Relaxed crystal structures

Ag2Ga2TeS3 (C2), relaxed in HSE06:
{"group": "C2", "cell": {"a": 12.169, "b": 5.849, "c": 6.04, "beta": 117.55}, "sites": [["Ag", "4c", 0.1381, 0, 0.8672], ["Ga", "4c", 0.1305, 0.4612, 0.394], ["Te", "2a", 0, 0.7047, 0], ["S", "2b", 0, 0.2562, 0.5], ["S", "4c", 0.25, 0.7166, 0.7041]]}

AuGaTe2 (I-42d), relaxed in HSE06:
{"group": "I-42d", "cell": {"a": 6.263, "c": 12.265}, "sites": [["Au", "4a", 0, 0, 0], ["Ga", "4b", 0, 0, 0.5], ["Te", "8d", 0.2616, 0.25, 0.125]]}

AuGaTe2 (Ibam), relaxed in HSE06:
{"group": "Ibam", "cell": {"a": 7.151, "b": 10.614, "c": 6.787}, "sites": [["Au", "4c", 0, 0, 0], ["Ga", "4b", 0.5, 0, 0.25], ["Te", "8j", 0.1994, 0.3626, 0]]}

AgAuGaAlTe4 (I-4), relaxed in HSE06:
{"group": "I-4", "cell": {"a": 6.318, "c": 12.184}, "sites": [["Ag", "2a", 0, 0, 0], ["Au", "2c", 0, 0.5, 0.25], ["Al", "2b", 0, 0, 0.5], ["Ga", "2d", 0, 0.5, 0.75], ["Te", "8g", 0.2674, 0.253, 0.1257]]}

CuAuGaAlTe4 (I-4), relaxed in HSE06:
{"group": "I-4", "cell": {"a": 6.171, "c": 12.101}, "sites": [["Cu", "2a", 0, 0, 0], ["Au", "2c", 0, 0.5, 0.25], ["Al", "2b", 0, 0, 0.5], ["Ga", "2d", 0, 0.5, 0.75], ["Te", "8g", 0.2543, 0.2412, 0.1204]]}

CuAuInGaTe4 (I-4), relaxed in HSE06:
{"group": "I-4", "cell": {"a": 6.255, "c": 12.373}, "sites": [["Cu", "2a", 0, 0, 0], ["Au", "2c", 0, 0.5, 0.25], ["In", "2b", 0, 0, 0.5], ["Ga", "2d", 0, 0.5, 0.75], ["Te", "8g", 0.242, 0.2287, 0.1258]]}

CuAuGa2Te4 (Pc), relaxed in HSE06:
{"group": "Pn", "cell": {"a": 7.132, "b": 7.459, "c": 8.668, "beta": 89.95}, "sites": [["Cu", "2a", 0, 0.84, 0.625], ["Au", "2a", 0.0059, 0.3417, 0.8739], ["Ga", "2a", -0.0029, 0.8298, 0.1263], ["Ga", "2a", -0.0033, 0.3245, 0.3731], ["Te", "2a", 0.3647, 0.8386, 0.6269], ["Te", "2a", 0.3863, 0.3367, 0.8801], ["Te", "2a", 0.3691, 0.8366, 0.1213], ["Te", "2a", 0.3689, 0.3167, 0.3706]]}

CuAu3Ga2Al2Te8 (P-4), relaxed in HSE06:
{"group": "P-4", "cell": {"a": 6.218, "c": 12.177}, "sites": [["Cu", "1a", 0, 0, 0], ["Au", "1d", 0.5, 0.5, 0.5], ["Au", "2g", 0, 0.5, 0.2425], ["Al", "1b", 0, 0, 0.5], ["Al", "1c", 0.5, 0.5, 0], ["Ga", "2g", 0, 0.5, 0.7517], ["Te", "4h", 0.2571, 0.2405, 0.1186], ["Te", "4h", 0.7607, 0.7515, 0.6265]]}

CuAu3Ga2Al2Te8 (P2), relaxed in HSE06:
{"group": "P2", "cell": {"a": 10.977, "b": 6.731, "c": 7.034, "beta": 90.07}, "sites": [["Cu", "1a", 0, 0.256, 0], ["Au", "1a", 0, 0.7039, 0], ["Au", "1d", 0.5, 0.7276, 0.5], ["Au", "1d", 0.5, 0.2142, 0.5], ["Ga", "1b", 0, -0.0283, 0.5], ["Ga", "1c", 0.5, 0.4707, 0], ["Al", "1c", 0.5, -0.0291, 0], ["Al", "1b", 0, 0.4685, 0.5], ["Te", "2e", 0.3638, 0.2203, 0.1985], ["Te", "2e", 0.3639, 0.7212, 0.8011], ["Te", "2e", 0.8633, 0.7187, 0.6978], ["Te", "2e", 0.8714, 0.2219, 0.2895]]}
